Relaxed surfaces of Fe2Al3 (I4/mmm)

Miller indices refer to the conventional cell with roughly a = 2.9 Å, c = 14.3 Å. A slab's termination, or an adsorbate's site, needn't be the most stable one. Unless it was free, the lattice is the bulk crystal's, which may come from another functional.

A (001) slab (6 Al and 4 Fe atoms), relaxed in RPBE:
10
Lattice="4.1956 0 0 0 4.1933 0 0 0 19.5817" pbc="T T F"
Al 0 0 7.096
Al 2.098 2.097 7.096
Fe 2.098 0 8.3
Fe 0 2.097 8.3
Al 0 0 9.791
Al 2.098 2.097 9.791
Fe 2.098 0 11.282
Fe 0 2.097 11.282
Al 0 0 12.486
Al 2.098 2.097 12.486

A (001) slab with H added as an adsorbate (12 Al, 8 Fe and 1 H atoms), relaxed in RPBE with the first 12 atoms held:
21
Lattice="4.1956 4.1933 0 -4.1956 4.1933 0 0 0 19.5817" pbc="T T F"
Al 0 0 5.846
Al -2.098 2.097 5.846
Al 2.098 2.097 5.846
Al 0 4.193 5.846
Fe 0 2.097 7.05
Fe -2.098 4.193 7.05
Fe 2.098 4.193 7.05
Fe 0 6.29 7.05
Al 0 0 8.541
Al -2.098 2.097 8.541
Al 2.098 2.097 8.541
Al 0 4.193 8.541
Fe 0 2.078 10.012
Fe -2.117 4.193 10.012
Fe 2.117 4.193 10.012
Fe 0 6.309 10.012
Al -2.098 2.097 11.222
Al 2.098 2.097 11.222
Al 0 4.193 11.21
Al 0 0 11.508
H 0 0 13.135

A (001) slab with H added as an adsorbate (12 Al, 8 Fe and 1 H atoms), relaxed in RPBE with the first 12 atoms held:
21
Lattice="4.1956 4.1933 0 -4.1956 4.1933 0 0 0 19.5817" pbc="T T F"
Al 0 0 5.846
Al -2.098 2.097 5.846
Al 2.098 2.097 5.846
Al 0 4.193 5.846
Fe 0 2.097 7.05
Fe -2.098 4.193 7.05
Fe 2.098 4.193 7.05
Fe 0 6.29 7.05
Al 0 0 8.541
Al -2.098 2.097 8.541
Al 2.098 2.097 8.541
Al 0 4.193 8.541
Fe 0 6.29 9.963
Fe -2.098 4.194 10.056
Fe 2.098 4.194 10.056
Fe 0 2.097 10.168
Al 0 4.26 11.218
Al -2.031 6.29 11.218
Al 2.031 6.291 11.218
Al 0 8.321 11.218
H 0.002 2.099 11.746
